Relaxed structures: P63/mcm Ti5Si3(10-10) on Fd-3m LaRh2(100)

3 cells of Ti5Si3(10-10) on 4 of LaRh2(100), with [1-210] along [001]; the film is strained by +2.5% and −0.4% in the plane and −0.8% along its normal. The learned potential PET-MAD placed the film on the substrate, for up to three pairs of terminations. DFT then relaxed up to 6 Å on each side of the interface, with the rest of the substrate held and the rest of the film rigid, and the same atoms of each slab alone.

The interface (28 La, 56 Rh, 36 Si and 60 Ti atoms), relaxed in r2SCAN+rVV10:
180
Lattice="5.3938 5.3938 0 -10.7876 10.7876 0 0 0 38.4" pbc="T T F"
La -0.006 2.683 6.865
La -5.4 8.077 6.865
La -0.006 8.077 6.865
La -5.4 13.47 6.865
Rh -2.695 4.1 7.733
Rh 2.699 4.1 7.733
Rh -2.698 6.669 7.742
Rh 2.696 6.669 7.742
Rh -8.088 9.494 7.733
Rh -2.695 9.494 7.733
Rh -8.092 12.063 7.742
Rh -2.698 12.063 7.742
La -0.004 5.382 8.732
La -5.398 10.775 8.732
La -0.004 10.775 8.732
La -5.398 16.169 8.732
Rh -1.351 2.69 9.552
Rh 1.351 2.692 9.551
Rh -6.745 8.084 9.552
Rh -4.043 8.086 9.551
Rh -1.351 8.084 9.552
Rh 1.351 8.086 9.551
Rh -6.745 13.478 9.552
Rh -4.043 13.479 9.551
La -2.699 5.392 10.582
La 2.695 5.392 10.582
La -8.093 10.786 10.582
La -2.699 10.786 10.582
Rh 0.001 1.346 11.48
Rh 0.001 4.036 11.485
Rh -5.393 6.74 11.48
Rh 0.001 6.74 11.48
Rh -5.393 9.43 11.485
Rh 0.001 9.43 11.485
Rh -5.393 12.134 11.48
Rh -5.393 14.824 11.485
La -2.697 2.697 12.449
La 2.697 2.697 12.449
La -8.091 8.091 12.449
La -2.697 8.091 12.449
Rh -4.045 5.394 13.403
Rh -1.349 5.394 13.403
Rh 1.349 5.394 13.403
Rh 4.045 5.394 13.403
Rh -9.439 10.788 13.403
Rh -6.742 10.788 13.403
Rh -4.045 10.788 13.403
Rh -1.348 10.788 13.403
La -0.001 8.083 14.269
La -5.41 13.445 14.337
La 0.063 2.627 14.398
La -5.351 8.098 14.391
Rh 2.643 6.739 15.214
Rh -2.7 4.035 15.253
Rh 2.757 4.053 15.342
Rh -2.71 6.801 15.304
Rh -8.161 9.426 15.292
Rh -2.634 9.473 15.3
Rh -8.064 12.171 15.349
Rh -2.818 12.151 15.31
La 0.073 5.447 16.16
La -0.126 10.616 16.247
La 5.175 5.188 16.302
La -5.259 10.871 16.341
Rh -6.558 7.982 16.913
Rh -1.309 2.537 16.963
Rh 1.458 8.031 17.134
Rh -1.181 8.102 17.242
Rh 1.33 3.09 17.357
Rh -3.835 8.579 17.429
Rh -6.799 13.53 17.514
Rh -3.97 13.463 17.525
La -2.69 5.597 17.857
La -8.17 10.872 17.899
La -2.629 11.225 18.502
La 2.432 5.312 18.574
Rh 0.185 1.391 18.89
Rh -4.993 6.802 18.897
Rh -0.82 3.9 19.108
Rh -6.083 9.258 19.062
Rh -5.426 12.129 19.528
Rh -5.534 14.845 19.527
Rh 0.787 7.93 19.641
Rh -1.898 8.611 19.746
Si -2.719 3.932 20.542
Ti -7.585 13.16 20.503
Si 0.768 3.296 20.589
Ti -0.648 6.001 20.567
Si -3.266 6.782 20.62
Ti 0.131 10.255 20.553
Ti -3.411 13.929 20.552
Ti -1.39 1.558 20.689
Si -6.348 7.422 20.675
Ti -4.286 9.285 20.652
Si -6.931 10.604 20.706
Si -9.56 11.133 20.68
Ti -5.803 15.094 22.138
Ti 1.92 4.776 22.24
Ti 1.402 7.815 22.184
Ti -1.773 8.329 22.198
Ti -2.279 11.405 22.221
Ti -5.303 11.944 22.175
Ti -1.055 3.621 22.589
Ti -2.886 5.396 22.719
Ti -4.71 7.198 22.737
Ti -6.485 9.006 22.739
Ti 0.733 1.831 22.755
Ti -8.262 10.812 22.812
Si -0.342 6.119 23.104
Si 3.604 6.508 23.145
Si -0.017 10.045 23.119
Si -7.503 13.352 23.08
Si -3.613 13.664 23.106
Si -3.98 9.706 23.15
Si -3.012 3.433 24.464
Si 0.862 3.796 24.477
Si -6.659 7.034 24.482
Si -2.736 7.355 24.491
Si -10.246 10.652 24.49
Si -6.289 10.956 24.495
Ti 3.414 4.514 24.85
Ti 1.62 6.307 24.857
Ti -0.183 8.094 24.861
Ti -1.988 9.891 24.859
Ti -3.781 11.696 24.859
Ti -5.572 13.505 24.86
Ti -0.82 2.066 25.44
Ti -1.324 5.17 25.398
Ti -4.445 5.634 25.409
Ti -4.936 8.736 25.438
Ti -8.033 9.247 25.412
Ti -8.511 12.373 25.395
Ti 1.195 4.095 26.988
Si 3.104 6 26.987
Si 0.121 6.609 26.987
Ti -2.401 7.691 26.988
Ti 2.034 8.512 26.987
Si -0.492 9.596 26.987
Si -3.475 10.204 26.987
Ti -5.997 11.287 26.988
Ti -1.562 12.108 26.987
Si -4.088 13.192 26.987
Si -7.07 13.8 26.987
Ti -5.157 15.704 26.987
Ti -1.318 5.17 28.548
Ti -4.914 8.766 28.548
Ti -8.509 12.361 28.548
Ti -0.851 2.039 28.551
Ti -4.447 5.635 28.551
Ti -8.043 9.23 28.551
Ti 3.412 4.505 29.151
Ti 1.611 6.301 29.152
Ti -0.184 8.101 29.151
Ti -1.985 9.896 29.152
Ti -3.78 11.697 29.151
Ti -5.58 13.492 29.152
Si -3.027 3.459 29.43
Si 0.859 3.75 29.431
Si -6.623 7.055 29.43
Si -2.737 7.346 29.431
Si -10.219 10.651 29.43
Si -6.333 10.942 29.431
Si -0.349 6.141 30.968
Si 3.571 6.463 30.972
Si -3.945 9.737 30.968
Si -0.024 10.059 30.972
Si -7.541 13.333 30.968
Si -3.62 13.654 30.972
Ti 0.712 1.807 31.171
Ti -1.085 3.605 31.172
Ti -2.884 5.402 31.171
Ti -4.681 7.201 31.172
Ti -6.48 8.998 31.171
Ti -8.276 10.796 31.172
Ti 1.798 4.694 31.594
Ti 1.422 7.91 31.593
Ti -1.798 8.29 31.594
Ti -2.174 11.506 31.593
Ti -5.394 11.886 31.594
Ti -5.77 15.102 31.593

The strained slab of P63/mcm Ti5Si3(10-10) alone (36 Si and 60 Ti atoms), relaxed in r2SCAN+rVV10:
96
Lattice="5.3938 5.3938 0 -10.7876 10.7876 0 0 0 24" pbc="T T F"
Si 0.391 3.315 6.478
Si -2.573 3.932 6.478
Si -3.205 6.911 6.478
Si -6.169 7.528 6.478
Si -6.801 10.507 6.478
Si -9.765 11.124 6.478
Ti -0.72 5.798 6.555
Ti 3.931 6.842 6.555
Ti -4.315 9.394 6.555
Ti 0.335 10.438 6.555
Ti -7.911 12.99 6.555
Ti -3.26 14.034 6.555
Ti 1.827 4.745 8.053
Ti 1.384 7.896 8.053
Ti -1.769 8.341 8.053
Ti -2.211 11.492 8.053
Ti -5.365 11.937 8.053
Ti -5.807 15.088 8.053
Ti 0.707 1.825 8.611
Ti -1.091 3.623 8.614
Ti -2.889 5.421 8.611
Ti -4.687 7.219 8.614
Ti -6.485 9.017 8.611
Ti -8.283 10.815 8.614
Si -0.348 6.166 8.985
Si 3.559 6.475 8.986
Si -3.944 9.762 8.985
Si -0.037 10.071 8.986
Si -7.54 13.358 8.985
Si -3.632 13.667 8.986
Si -3.054 3.46 10.36
Si 0.871 3.787 10.36
Si -6.649 7.055 10.36
Si -2.725 7.383 10.36
Si -10.245 10.651 10.36
Si -6.32 10.979 10.36
Ti 3.404 4.522 10.727
Ti 1.606 6.32 10.726
Ti -0.192 8.118 10.727
Ti -1.99 9.916 10.726
Ti -3.788 11.714 10.727
Ti -5.586 13.512 10.726
Ti -0.843 2.073 11.3
Ti -1.339 5.173 11.299
Ti -4.439 5.669 11.3
Ti -4.935 8.769 11.299
Ti -8.035 9.265 11.3
Ti -8.531 12.365 11.299
Ti 1.187 4.112 12.864
Si 3.096 6.016 12.863
Si 0.113 6.625 12.863
Ti -2.409 7.707 12.864
Ti 2.026 8.528 12.863
Si -0.5 9.612 12.863
Si -3.483 10.221 12.863
Ti -6.005 11.303 12.864
Ti -1.57 12.124 12.863
Si -4.096 13.208 12.863
Si -7.079 13.817 12.863
Ti -5.165 15.72 12.863
Ti -0.859 2.055 14.427
Ti -1.326 5.186 14.424
Ti -4.455 5.651 14.427
Ti -4.922 8.782 14.424
Ti -8.051 9.247 14.427
Ti -8.518 12.378 14.424
Ti 3.403 4.521 15.027
Ti 1.603 6.317 15.028
Ti -0.192 8.117 15.027
Ti -1.993 9.913 15.028
Ti -3.788 11.713 15.027
Ti -5.589 13.509 15.028
Si -3.035 3.476 15.306
Si 0.851 3.766 15.307
Si -6.631 7.072 15.306
Si -2.745 7.362 15.307
Si -10.227 10.667 15.306
Si -6.341 10.958 15.307
Si -0.357 6.157 16.844
Si 3.563 6.479 16.848
Si -3.953 9.753 16.844
Si -0.033 10.075 16.848
Si -7.549 13.349 16.844
Si -3.628 13.671 16.848
Ti 0.704 1.823 17.048
Ti -1.093 3.621 17.048
Ti -2.892 5.419 17.048
Ti -4.689 7.217 17.048
Ti -6.488 9.015 17.048
Ti -8.284 10.813 17.048
Ti 1.79 4.711 17.47
Ti 1.414 7.927 17.469
Ti -1.806 8.307 17.47
Ti -2.182 11.523 17.469
Ti -5.402 11.902 17.47
Ti -5.778 15.118 17.469

The interface (28 La, 56 Rh, 36 Si and 60 Ti atoms), relaxed in r2SCAN+rVV10:
180
Lattice="5.3938 5.3938 0 -10.7876 10.7876 0 0 0 38.4" pbc="T T F"
La -0.006 2.683 6.777
La -5.4 8.077 6.777
La -0.006 8.077 6.777
La -5.4 13.47 6.777
Rh -2.695 4.1 7.646
Rh 2.699 4.1 7.646
Rh -8.088 9.494 7.646
Rh -2.695 9.494 7.646
Rh -2.698 6.669 7.655
Rh 2.696 6.669 7.655
Rh -8.092 12.063 7.655
Rh -2.698 12.063 7.655
La -0.004 5.382 8.645
La -5.398 10.775 8.645
La -0.004 10.775 8.645
La -5.398 16.169 8.645
Rh -1.351 2.69 9.465
Rh 1.351 2.692 9.463
Rh -6.745 8.084 9.465
Rh -4.043 8.086 9.463
Rh -1.351 8.084 9.465
Rh 1.351 8.086 9.463
Rh -6.745 13.478 9.465
Rh -4.043 13.479 9.463
La -2.699 5.392 10.495
La 2.695 5.392 10.495
La -8.093 10.786 10.495
La -2.699 10.786 10.495
Rh 0.001 1.346 11.393
Rh 0.001 4.036 11.398
Rh -5.393 6.74 11.393
Rh 0.001 6.74 11.393
Rh -5.393 9.43 11.398
Rh 0.001 9.43 11.398
Rh -5.393 12.134 11.393
Rh -5.393 14.824 11.398
La -2.697 2.697 12.362
La 2.697 2.697 12.362
La -8.091 8.091 12.362
La -2.697 8.091 12.362
Rh -4.045 5.394 13.315
Rh -1.349 5.394 13.315
Rh 1.349 5.394 13.315
Rh 4.045 5.394 13.315
Rh -9.439 10.788 13.315
Rh -6.742 10.788 13.315
Rh -4.045 10.788 13.315
Rh -1.348 10.788 13.315
La 0.015 8.013 14.236
La -5.428 8.083 14.224
La 0.023 2.778 14.305
La -5.423 13.479 14.267
Rh -2.607 6.74 15.14
Rh -2.715 4.01 15.196
Rh 2.645 6.716 15.239
Rh -2.699 9.439 15.203
Rh -8.05 9.489 15.215
Rh -2.656 12.194 15.193
Rh 2.686 4.037 15.32
Rh -8.148 12.156 15.282
La -0.011 10.691 16.021
La -0.025 0.029 16.066
La -5.362 10.777 16.117
La -0.002 5.437 16.327
Rh -4.137 7.845 16.862
Rh -4.034 13.591 17.003
Rh -1.396 2.642 17.063
Rh -1.512 8.119 17.118
Rh 1.284 8.027 17.17
Rh -6.73 13.339 17.248
Rh -6.703 8.305 17.342
Rh 1.301 2.793 17.393
La -2.897 5.253 17.975
La -2.403 11.328 18.041
La -8.121 10.873 18.249
La 2.72 5.154 18.286
Rh -4.437 9.556 18.704
Rh -5.261 14.749 18.943
Rh -0.2 1.221 18.959
Rh -0.177 9.495 19.055
Rh -4.994 12.143 19.054
Rh -0.349 6.972 19.18
Rh -0.629 3.87 19.327
Rh -5.024 7.039 19.309
Ti -2.629 9.093 20.447
Ti 1.261 2.554 20.564
Ti -5.891 9.592 20.581
Ti -6.453 12.986 20.625
Ti 0.752 5.584 20.763
Ti -2.188 6.109 20.755
Ti 1.937 8.558 20.821
Ti -3.51 13.918 20.848
Ti 3.822 6.869 21.029
Ti -1.544 12.139 21.041
Ti -5.213 15.82 21.115
Ti 0.268 10.413 21.174
Si -4.05 11.324 21.201
Si 2.982 4.346 21.416
Si -8.049 11.051 21.386
Si -4.438 7.504 21.518
Si -0.486 7.858 21.502
Si -0.98 3.913 21.657
Si 0.319 1.591 22.849
Si 1.835 6.663 22.832
Si -6.896 8.717 22.79
Si -1.765 10.186 22.798
Si -5.329 13.816 22.826
Si -3.175 5.046 22.865
Ti -4.311 9.487 23.112
Ti -6.095 11.277 23.125
Ti 1.114 4.084 23.242
Ti -0.688 5.888 23.249
Ti -2.494 7.661 23.171
Ti -7.899 13.07 23.173
Ti 4.025 5.212 23.747
Ti -9.033 10.148 23.737
Ti -3.191 12.375 23.67
Ti -5.455 6.511 23.773
Ti 0.44 8.831 23.791
Ti -1.86 2.89 23.851
Ti 0.703 1.864 25.333
Si 2.614 3.778 25.333
Ti -2.916 5.46 25.341
Ti 1.512 6.292 25.331
Si -1.015 7.39 25.343
Si -4.004 7.988 25.308
Ti -6.527 9.047 25.299
Ti -2.095 9.893 25.307
Si -4.607 10.96 25.302
Si -7.576 11.561 25.311
Ti -5.672 13.482 25.316
Si -0.4 4.376 25.352
Ti -1.838 2.943 26.916
Ti 4.038 5.217 26.918
Ti -5.433 6.539 26.916
Ti 0.442 8.812 26.918
Ti -9.029 10.135 26.916
Ti -3.154 12.408 26.918
Ti 1.098 4.079 27.462
Ti -0.699 5.878 27.46
Ti -2.498 7.674 27.462
Ti -4.295 9.474 27.46
Ti -6.094 11.27 27.462
Ti -7.891 13.07 27.46
Si 0.37 1.552 27.824
Si -3.226 5.148 27.824
Si 1.829 6.606 27.824
Si -6.822 8.744 27.824
Si -1.767 10.201 27.824
Si -5.363 13.797 27.824
Si -0.86 3.92 29.21
Si 3.057 4.238 29.208
Si -4.455 7.516 29.21
Si -0.538 7.834 29.208
Si -8.051 11.112 29.21
Si -4.134 11.43 29.208
Ti 3.795 6.775 29.554
Ti 1.997 8.574 29.556
Ti 0.199 10.371 29.554
Ti -1.599 12.169 29.556
Ti -3.397 13.967 29.554
Ti -5.194 15.765 29.556
Ti 1.328 2.509 30.115
Ti 0.873 5.649 30.115
Ti -2.268 6.105 30.115
Ti -2.723 9.245 30.115
Ti -5.864 9.701 30.115
Ti -6.319 12.841 30.115
Ti -1.281 3.503 31.625
Ti 3.474 4.658 31.623
Ti -4.877 7.098 31.625
Ti -0.122 8.254 31.623
Ti -8.473 10.694 31.625
Ti -3.718 11.85 31.623
Si -0.077 1.11 31.677
Si -3.673 4.706 31.677
Si 2.274 7.053 31.68
Si -7.269 8.302 31.677
Si -1.322 10.649 31.68
Si -4.917 14.244 31.68

The strained slab of P63/mcm Ti5Si3(10-10) alone (36 Si and 60 Ti atoms), relaxed in r2SCAN+rVV10:
96
Lattice="5.3938 5.3938 0 -10.7876 10.7876 0 0 0 24" pbc="T T F"
Ti 1.253 2.429 6.561
Ti 0.942 5.714 6.561
Ti -2.342 6.025 6.561
Ti -2.654 9.31 6.561
Ti -5.938 9.621 6.561
Ti -6.249 12.906 6.561
Si -0.865 3.907 6.933
Si 3.061 4.237 6.934
Si -4.461 7.503 6.933
Si -0.535 7.833 6.934
Si -8.057 11.098 6.933
Si -4.131 11.429 6.934
Ti 3.795 6.769 6.956
Ti 1.997 8.567 6.956
Ti 0.199 10.365 6.956
Ti -1.599 12.163 6.956
Ti -3.397 13.961 6.956
Ti -5.195 15.759 6.956
Si 0.329 1.505 8.713
Si -3.267 5.101 8.713
Si 1.867 6.639 8.713
Si -6.863 8.697 8.713
Si -1.729 10.235 8.713
Si -5.325 13.831 8.713
Ti 1.098 4.072 8.915
Ti -0.7 5.87 8.915
Ti -2.498 7.668 8.915
Ti -4.296 9.466 8.915
Ti -6.094 11.264 8.915
Ti -7.892 13.062 8.915
Ti -1.8 2.972 9.503
Ti 3.996 5.172 9.504
Ti -5.396 6.568 9.503
Ti 0.4 8.768 9.504
Ti -8.992 10.164 9.503
Ti -3.196 12.364 9.504
Ti 0.695 1.871 11.142
Si 2.586 3.762 11.108
Si -0.39 4.381 11.107
Ti -2.901 5.467 11.142
Ti 1.5 6.272 11.141
Si -1.01 7.358 11.108
Si -3.986 7.977 11.107
Ti -6.497 9.062 11.142
Ti -2.096 9.868 11.141
Si -4.606 10.954 11.108
Si -7.582 11.573 11.107
Ti -5.691 13.464 11.141
Ti -1.839 2.935 12.708
Ti 4.036 5.208 12.71
Ti -5.435 6.531 12.708
Ti 0.44 8.804 12.71
Ti -9.031 10.127 12.708
Ti -3.156 12.4 12.71
Ti 1.096 4.07 13.255
Ti -0.701 5.87 13.253
Ti -2.5 7.666 13.255
Ti -4.297 9.466 13.253
Ti -6.096 11.262 13.255
Ti -7.893 13.062 13.253
Si 0.368 1.544 13.617
Si -3.228 5.139 13.617
Si 1.827 6.597 13.616
Si -6.824 8.735 13.617
Si -1.769 10.193 13.616
Si -5.364 13.789 13.616
Si -0.861 3.912 15.002
Si 3.056 4.229 15
Si -4.457 7.507 15.002
Si -0.54 7.825 15
Si -8.053 11.103 15.002
Si -4.136 11.421 15
Ti 3.793 6.766 15.346
Ti 1.996 8.565 15.349
Ti 0.198 10.362 15.346
Ti -1.6 12.161 15.349
Ti -3.398 13.958 15.346
Ti -5.196 15.757 15.349
Ti 1.326 2.501 15.907
Ti 0.871 5.641 15.907
Ti -2.269 6.096 15.907
Ti -2.725 9.237 15.907
Ti -5.865 9.692 15.907
Ti -6.32 12.833 15.907
Ti -1.283 3.494 17.418
Ti 3.472 4.65 17.415
Ti -4.879 7.09 17.418
Ti -0.124 8.246 17.415
Ti -8.475 10.686 17.418
Ti -3.719 11.842 17.415
Si -0.079 1.102 17.47
Si -3.675 4.698 17.47
Si 2.273 7.044 17.472
Si -7.271 8.293 17.47
Si -1.323 10.64 17.472
Si -4.919 14.236 17.472

The interface (28 La, 56 Rh, 36 Si and 60 Ti atoms), relaxed in r2SCAN+rVV10:
180
Lattice="5.3938 5.3938 0 -10.7876 10.7876 0 0 0 38.4" pbc="T T F"
La -0.006 2.683 6.645
La -5.4 8.077 6.645
La -0.006 8.077 6.645
La -5.4 13.47 6.645
Rh -2.695 4.1 7.514
Rh 2.699 4.1 7.514
Rh -2.698 6.669 7.523
Rh 2.696 6.669 7.523
Rh -8.088 9.494 7.514
Rh -2.695 9.494 7.514
Rh -8.092 12.063 7.523
Rh -2.698 12.063 7.523
La -0.004 5.382 8.513
La -5.398 10.775 8.513
La -0.004 10.775 8.513
La -5.398 16.169 8.513
Rh -1.351 2.69 9.333
Rh 1.351 2.692 9.331
Rh -6.745 8.084 9.333
Rh -4.043 8.086 9.331
Rh -1.351 8.084 9.333
Rh 1.351 8.086 9.331
Rh -6.745 13.478 9.333
Rh -4.043 13.479 9.331
La -2.699 5.392 10.362
La 2.695 5.392 10.362
La -8.093 10.786 10.362
La -2.699 10.786 10.362
Rh 0.001 1.346 11.261
Rh 0.001 4.036 11.265
Rh -5.393 6.74 11.261
Rh 0.001 6.74 11.261
Rh -5.393 9.43 11.265
Rh 0.001 9.43 11.265
Rh -5.393 12.134 11.261
Rh -5.393 14.824 11.265
La -2.697 2.697 12.23
La 2.697 2.697 12.23
La -8.091 8.091 12.23
La -2.697 8.091 12.23
Rh -4.045 5.394 13.183
Rh -1.349 5.394 13.183
Rh 1.349 5.394 13.183
Rh 4.045 5.394 13.183
Rh -9.439 10.788 13.183
Rh -6.742 10.788 13.183
Rh -4.045 10.788 13.183
Rh -1.348 10.788 13.183
La -0.021 2.708 14.142
La 0.045 8.028 14.144
La -5.437 8.147 14.143
La -5.363 13.468 14.138
Rh 2.673 4.036 15.03
Rh -2.712 6.759 15.03
Rh -2.68 9.411 15.029
Rh -8.074 12.132 15.036
Rh 2.773 6.795 15.079
Rh -8.153 9.375 15.073
Rh -2.647 4.088 15.179
Rh -2.756 12.081 15.193
La -0.005 10.782 15.891
La -10.784 10.788 15.971
La -0.03 5.32 16.081
La -5.363 10.859 16.086
Rh 1.411 2.683 16.916
Rh -1.301 8.022 16.88
Rh -4.092 8.138 16.877
Rh -6.759 13.495 16.884
Rh -6.797 8.108 17.012
Rh 1.412 8.055 17.017
Rh -1.275 2.817 17.31
Rh -4.108 13.306 17.416
La 2.774 5.681 17.807
La -8.178 10.442 17.819
La -2.752 5.69 18.065
La -2.64 10.442 18.08
Rh -5.47 6.741 18.707
Rh 0.08 9.432 18.708
Rh 0.382 1.429 19.013
Rh -0.063 6.718 19.042
Rh -5.328 9.468 19.034
Rh -5.813 14.72 19.037
Rh 0.697 3.987 19.113
Rh -6.17 12.176 19.123
Si -1.164 4.533 20.404
Si -4.281 11.654 20.376
Si 2.847 4.541 20.477
Si -4.497 7.841 20.501
Si -0.94 8.345 20.495
Si -8.296 11.634 20.472
Ti -7.206 7.219 20.629
Ti 1.764 8.966 20.649
Ti -1.705 1.86 20.678
Ti -3.743 14.325 20.681
Ti 5.364 5.397 20.94
Ti -0.024 10.79 20.895
Ti 0.738 6.092 21.293
Ti -6.182 10.089 21.281
Ti 1.062 2.909 21.356
Ti -6.515 13.271 21.372
Ti -2.4 6.539 21.535
Ti -3.038 9.652 21.528
Ti -1.342 4.047 22.918
Si -3.852 5.03 22.93
Si 2.142 7.535 22.883
Ti -5.024 7.59 22.939
Si -7.582 8.645 22.878
Ti -0.416 8.597 22.939
Ti -8.601 11.219 22.95
Si -1.592 11.163 22.927
Ti -4.103 12.137 22.906
Si -0.381 1.545 22.954
Ti 3.157 4.968 22.951
Si -5.062 14.642 22.954
Ti 1.123 2.948 24.514
Ti 0.641 6.065 24.481
Ti -2.481 6.543 24.522
Ti -2.959 9.644 24.52
Ti -6.084 10.122 24.477
Ti -6.564 13.239 24.517
Ti 5.37 5.396 25.04
Ti -0.025 10.791 25.024
Ti 3.566 7.197 25.079
Ti 1.775 8.983 25.073
Ti -1.823 12.599 25.072
Ti -3.613 14.384 25.077
Si -1.09 4.332 25.434
Si 2.841 4.664 25.435
Si -4.686 7.927 25.434
Si -0.755 8.26 25.435
Si -8.282 11.523 25.434
Si -4.351 11.856 25.435
Si 0.144 1.967 26.811
Si -3.451 5.563 26.811
Si 1.607 7.029 26.812
Si -7.047 9.159 26.811
Si -1.989 10.625 26.812
Si -5.585 14.22 26.812
Ti 2.672 2.7 27.175
Ti 0.874 4.498 27.175
Ti -0.924 6.295 27.175
Ti -2.722 8.094 27.175
Ti -4.52 9.891 27.175
Ti -6.317 11.69 27.175
Ti -2.065 3.354 27.729
Ti 3.817 5.641 27.728
Ti -5.661 6.95 27.729
Ti 0.221 9.237 27.728
Ti -9.257 10.546 27.729
Ti -3.375 12.833 27.728
Ti 0.447 2.27 29.28
Si 2.381 4.207 29.306
Si -0.633 4.789 29.307
Ti -3.149 5.866 29.28
Ti 1.305 6.725 29.279
Si -1.215 7.803 29.306
Si -4.228 8.385 29.307
Ti -6.745 9.462 29.28
Ti -2.291 10.321 29.279
Si -4.811 11.399 29.306
Si -7.824 11.981 29.307
Ti -5.887 13.917 29.279
Ti -2.051 3.381 30.921
Ti 3.791 5.625 30.922
Ti -5.647 6.976 30.921
Ti 0.195 9.22 30.922
Ti -9.243 10.572 30.921
Ti -3.401 12.816 30.922
Ti 2.664 2.7 31.42
Ti 0.874 4.499 31.423
Ti -0.932 6.296 31.42
Ti -2.721 8.095 31.423
Ti -4.527 9.892 31.42
Ti -6.317 11.691 31.423
Si 0.143 1.982 31.791
Si -3.453 5.578 31.791
Si 1.591 7.025 31.789
Si -7.049 9.174 31.791
Si -2.005 10.621 31.789
Si -5.601 14.217 31.789

The strained slab of P63/mcm Ti5Si3(10-10) alone (36 Si and 60 Ti atoms), relaxed in r2SCAN+rVV10:
96
Lattice="5.3938 5.3938 0 -10.7876 10.7876 0 0 0 25.6" pbc="T T F"
Si -1.091 4.316 7.122
Si 2.843 4.654 7.123
Si -4.687 7.911 7.122
Si -0.753 8.25 7.123
Si -8.283 11.507 7.122
Si -4.349 11.845 7.123
Ti 5.37 5.384 7.478
Ti 3.573 7.182 7.476
Ti 1.775 8.979 7.477
Ti -0.023 10.777 7.476
Ti -1.821 12.576 7.477
Ti -3.619 14.373 7.476
Ti 1.116 2.927 8.013
Ti 0.635 6.042 8.013
Ti -2.479 6.523 8.013
Ti -2.961 9.637 8.013
Ti -6.075 10.119 8.013
Ti -6.557 13.233 8.013
Si -0.307 1.505 9.598
Ti -1.428 3.98 9.631
Ti 3.18 4.99 9.632
Si -3.903 5.101 9.598
Si 2.059 7.464 9.598
Ti -5.024 7.575 9.631
Ti -0.416 8.586 9.632
Si -7.499 8.697 9.598
Si -1.537 11.06 9.597
Ti -8.62 11.171 9.631
Ti -4.012 12.182 9.632
Si -5.133 14.656 9.598
Ti 1.127 2.938 11.185
Ti 0.626 6.032 11.185
Ti -2.469 6.534 11.185
Ti -2.97 9.628 11.185
Ti -6.065 10.13 11.185
Ti -6.566 13.224 11.185
Ti 5.371 5.384 11.735
Ti 3.573 7.182 11.736
Ti 1.775 8.98 11.735
Ti -0.023 10.778 11.736
Ti -1.821 12.575 11.735
Ti -3.619 14.373 11.736
Si -1.089 4.319 12.113
Si 2.842 4.651 12.114
Si -4.685 7.914 12.113
Si -0.754 8.247 12.114
Si -8.281 11.51 12.113
Si -4.35 11.843 12.114
Si 0.145 1.954 13.491
Si -3.451 5.55 13.491
Si 1.608 7.016 13.491
Si -7.047 9.146 13.491
Si -1.988 10.612 13.491
Si -5.584 14.207 13.491
Ti 2.672 2.687 13.854
Ti 0.875 4.485 13.854
Ti -0.923 6.282 13.854
Ti -2.721 8.081 13.854
Ti -4.519 9.878 13.854
Ti -6.317 11.677 13.854
Ti -2.064 3.341 14.408
Ti 3.818 5.629 14.407
Ti -5.66 6.937 14.408
Ti 0.222 9.224 14.407
Ti -9.256 10.533 14.408
Ti -3.374 12.82 14.407
Ti 0.447 2.257 15.959
Si 2.382 4.195 15.986
Si -0.632 4.776 15.986
Ti -3.149 5.853 15.959
Ti 1.305 6.713 15.958
Si -1.214 7.79 15.986
Si -4.228 8.372 15.986
Ti -6.745 9.449 15.959
Ti -2.291 10.309 15.958
Si -4.81 11.386 15.986
Si -7.823 11.968 15.986
Ti -5.886 13.904 15.958
Ti -2.05 3.368 17.6
Ti 3.791 5.612 17.601
Ti -5.646 6.963 17.6
Ti 0.195 9.207 17.601
Ti -9.242 10.559 17.6
Ti -3.4 12.803 17.601
Ti 2.665 2.687 18.1
Ti 0.875 4.486 18.103
Ti -0.931 6.283 18.1
Ti -2.721 8.082 18.103
Ti -4.527 9.879 18.1
Ti -6.317 11.678 18.103
Si 0.144 1.969 18.47
Si -3.452 5.565 18.47
Si 1.592 7.012 18.469
Si -7.048 9.161 18.47
Si -2.004 10.608 18.469
Si -5.6 14.204 18.469
